Relaxed structures from a DFT study of the Zr adatom on Si-terminated CrB-type ZrSi(010)

They can include metastable forms and reference structures, such as a clean host or a free molecule. Learned potentials proposed many of the starting structures, and made any amorphous part.

A slab (Si32Zr33), relaxed in r2SCAN with the first 16 atoms held:
65
Lattice="7.5203 -7.5379 0 7.5203 7.5379 0 0 0 23" pbc="T T F"
Si 8.46 -5.653 6.5
Si 4.7 -1.885 6.5
Si 8.46 -1.885 6.5
Si 12.22 -1.885 6.5
Si 4.7 1.885 6.5
Si 8.46 1.885 6.5
Si 12.22 1.885 6.5
Si 8.46 5.653 6.5
Zr 6.58 -3.769 7.168
Zr 10.34 -3.769 7.168
Zr 2.82 0 7.168
Zr 6.58 0 7.168
Zr 10.34 0 7.168
Zr 14.101 0 7.168
Zr 6.58 3.769 7.168
Zr 10.34 3.769 7.168
Zr 8.46 -5.655 9.279
Zr 4.711 -1.888 9.297
Zr 8.46 -1.887 9.303
Zr 12.209 -1.888 9.297
Zr 4.712 1.891 9.297
Zr 8.46 1.891 9.301
Zr 12.209 1.891 9.297
Zr 8.46 5.655 9.271
Si 6.579 -3.777 9.932
Si 10.341 -3.777 9.932
Si 2.843 -0.003 9.895
Si 6.583 0.002 9.921
Si 10.338 0.002 9.921
Si 14.077 -0.003 9.895
Si 6.581 3.782 9.936
Si 10.34 3.783 9.936
Si 0.94 -0.013 11.368
Si 4.698 -3.763 11.587
Si 8.46 -3.771 11.562
Si 4.702 0.001 11.557
Si 8.46 0.002 11.56
Si 12.218 0.001 11.557
Si 4.702 3.775 11.587
Si 8.46 3.78 11.566
Zr 6.569 -5.649 12.168
Zr 2.824 -1.882 12.185
Zr 6.58 -1.885 12.154
Zr 10.34 -1.885 12.154
Zr 2.831 1.889 12.168
Zr 6.579 1.889 12.152
Zr 10.341 1.889 12.152
Zr 6.576 5.656 12.185
Zr 0.94 0.078 13.942
Zr 8.46 -3.741 14.347
Zr 4.709 0.01 14.342
Zr 12.211 0.01 14.343
Zr 8.46 3.763 14.345
Zr 4.699 -3.766 14.391
Zr 8.46 0.001 14.357
Zr 4.701 3.772 14.391
Si 6.575 -1.871 14.888
Si 10.345 -1.871 14.888
Si 6.585 1.886 14.886
Si 10.335 1.886 14.886
Si 6.634 -5.702 14.982
Si 2.733 -1.81 15.019
Si 2.766 1.835 14.982
Si 6.667 5.728 15.019
Zr 0.941 -0.261 16.47

A slab (Si32Zr33), relaxed in r2SCAN with the first 16 atoms held:
65
Lattice="7.5203 -7.5379 0 7.5203 7.5379 0 0 0 23" pbc="T T F"
Si 8.46 -5.653 6.5
Si 4.7 -1.885 6.5
Si 8.46 -1.885 6.5
Si 12.22 -1.885 6.5
Si 4.7 1.885 6.5
Si 8.46 1.885 6.5
Si 12.22 1.885 6.5
Si 8.46 5.653 6.5
Zr 6.58 -3.769 7.168
Zr 10.34 -3.769 7.168
Zr 2.82 0 7.168
Zr 6.58 0 7.168
Zr 10.34 0 7.168
Zr 14.101 0 7.168
Zr 6.58 3.769 7.168
Zr 10.34 3.769 7.168
Zr 8.46 -5.655 9.271
Zr 4.712 -1.891 9.297
Zr 8.46 -1.89 9.301
Zr 12.209 -1.891 9.297
Zr 4.711 1.888 9.297
Zr 8.46 1.887 9.303
Zr 12.21 1.888 9.297
Zr 8.46 5.656 9.279
Si 6.581 -3.782 9.936
Si 10.34 -3.782 9.936
Si 2.844 0.003 9.895
Si 6.582 -0.002 9.921
Si 10.338 -0.002 9.921
Si 14.077 0.003 9.895
Si 6.58 3.777 9.931
Si 10.341 3.777 9.931
Si 0.94 0.014 11.368
Si 4.702 -3.774 11.587
Si 8.46 -3.779 11.566
Si 4.702 0 11.557
Si 8.46 -0.002 11.56
Si 12.219 -0.001 11.557
Si 4.698 3.764 11.587
Si 8.46 3.772 11.562
Zr 6.576 -5.656 12.186
Zr 2.831 -1.889 12.167
Zr 6.579 -1.889 12.152
Zr 10.342 -1.889 12.152
Zr 2.824 1.882 12.186
Zr 6.58 1.886 12.154
Zr 10.34 1.886 12.154
Zr 6.569 5.649 12.168
Zr 0.941 -0.081 13.944
Zr 8.46 -3.761 14.344
Zr 4.709 -0.009 14.342
Zr 12.212 -0.009 14.342
Zr 8.46 3.742 14.347
Zr 4.702 -3.772 14.391
Zr 8.46 0 14.357
Zr 4.699 3.766 14.391
Si 6.585 -1.885 14.886
Si 10.335 -1.885 14.886
Si 6.575 1.872 14.888
Si 10.346 1.872 14.888
Si 6.668 -5.727 15.018
Si 2.768 -1.836 14.981
Si 2.733 1.812 15.018
Si 6.633 5.703 14.981
Zr 0.938 0.272 16.471

A slab (Si32Zr33), relaxed in r2SCAN with the first 16 atoms held:
65
Lattice="7.5203 -7.5379 0 7.5203 7.5379 0 0 0 23" pbc="T T F"
Si 8.46 -5.653 6.5
Si 4.7 -1.885 6.5
Si 8.46 -1.885 6.5
Si 12.22 -1.885 6.5
Si 4.7 1.885 6.5
Si 8.46 1.885 6.5
Si 12.22 1.885 6.5
Si 8.46 5.653 6.5
Zr 6.58 -3.769 7.168
Zr 10.34 -3.769 7.168
Zr 2.82 0 7.168
Zr 6.58 0 7.168
Zr 10.34 0 7.168
Zr 14.101 0 7.168
Zr 6.58 3.769 7.168
Zr 10.34 3.769 7.168
Zr 8.449 -5.648 9.297
Zr 4.7 -1.883 9.273
Zr 8.472 -1.89 9.297
Zr 12.22 -1.889 9.303
Zr 4.7 1.883 9.273
Zr 8.472 1.89 9.297
Zr 12.22 1.889 9.303
Zr 8.449 5.648 9.297
Si 6.581 -3.758 9.935
Si 10.34 -3.78 9.935
Si 2.795 0 9.893
Si 6.605 0 9.893
Si 10.343 0 9.921
Si 14.098 0 9.921
Si 6.58 3.758 9.935
Si 10.34 3.78 9.935
Si 4.7 0 11.357
Si 4.7 -3.762 11.566
Si 8.46 -3.769 11.591
Si 0.938 0 11.557
Si 8.463 0 11.557
Si 12.22 0 11.561
Si 4.7 3.762 11.566
Si 8.46 3.769 11.591
Zr 6.581 -5.65 12.154
Zr 2.812 -1.886 12.179
Zr 6.589 -1.886 12.178
Zr 10.34 -1.888 12.154
Zr 2.813 1.886 12.18
Zr 6.589 1.886 12.179
Zr 10.34 1.888 12.154
Zr 6.581 5.65 12.154
Zr 4.704 -0.002 13.92
Zr 4.701 -3.781 14.35
Zr 0.929 0 14.343
Zr 8.472 0 14.342
Zr 4.701 3.781 14.35
Zr 8.461 -3.769 14.398
Zr 12.22 0 14.359
Zr 8.461 3.77 14.398
Si 6.579 -5.658 14.888
Si 10.342 -1.881 14.888
Si 10.342 1.88 14.888
Si 6.579 5.658 14.888
Si 2.897 -1.809 15.008
Si 6.505 -1.812 15.006
Si 2.898 1.809 15.009
Si 6.504 1.812 15.007
Zr 4.69 0.007 16.449

A slab (Si32Zr33), relaxed in r2SCAN with the first 16 atoms held:
65
Lattice="7.5203 -7.5379 0 7.5203 7.5379 0 0 0 23" pbc="T T F"
Si 8.46 -5.653 6.5
Si 4.7 -1.885 6.5
Si 8.46 -1.885 6.5
Si 12.22 -1.885 6.5
Si 4.7 1.885 6.5
Si 8.46 1.885 6.5
Si 12.22 1.885 6.5
Si 8.46 5.653 6.5
Zr 6.58 -3.769 7.168
Zr 10.34 -3.769 7.168
Zr 2.82 0 7.168
Zr 6.58 0 7.168
Zr 10.34 0 7.168
Zr 14.101 0 7.168
Zr 6.58 3.769 7.168
Zr 10.34 3.769 7.168
Zr 8.46 -5.659 9.301
Zr 4.711 -1.881 9.297
Zr 8.46 -1.882 9.303
Zr 12.209 -1.881 9.297
Zr 4.689 1.878 9.297
Zr 8.46 1.886 9.279
Zr 12.232 1.878 9.297
Zr 8.46 5.652 9.271
Si 6.583 -3.771 9.921
Si 10.338 -3.771 9.921
Si 2.82 -0.013 9.935
Si 6.579 0.008 9.932
Si 10.341 0.008 9.931
Si 14.101 -0.013 9.936
Si 6.557 3.772 9.894
Si 10.364 3.772 9.894
Si 8.46 3.782 11.367
Si 4.702 -3.77 11.557
Si 8.46 -3.771 11.56
Si 0.94 -0.011 11.565
Si 4.698 -0.006 11.587
Si 8.46 0.002 11.562
Si 12.222 -0.006 11.587
Si 4.698 3.768 11.557
Zr 6.579 -5.658 12.152
Zr 2.824 -1.887 12.185
Zr 6.58 -1.884 12.154
Zr 10.34 -1.884 12.154
Zr 2.821 1.88 12.152
Zr 6.569 1.88 12.167
Zr 10.351 1.879 12.167
Zr 6.576 5.651 12.185
Zr 8.46 3.689 13.942
Zr 4.709 -3.78 14.343
Zr 0.94 0.006 14.344
Zr 8.46 -0.029 14.347
Zr 4.692 3.758 14.342
Zr 8.46 -3.771 14.357
Zr 4.699 -0.004 14.391
Zr 12.222 -0.004 14.391
Si 6.586 -5.656 14.886
Si 6.575 -1.899 14.888
Si 10.346 -1.899 14.888
Si 2.815 1.882 14.886
Si 2.733 -1.96 15.019
Si 6.634 1.932 14.981
Si 10.286 1.933 14.982
Si 6.668 5.579 15.018
Zr 8.461 4.029 16.471
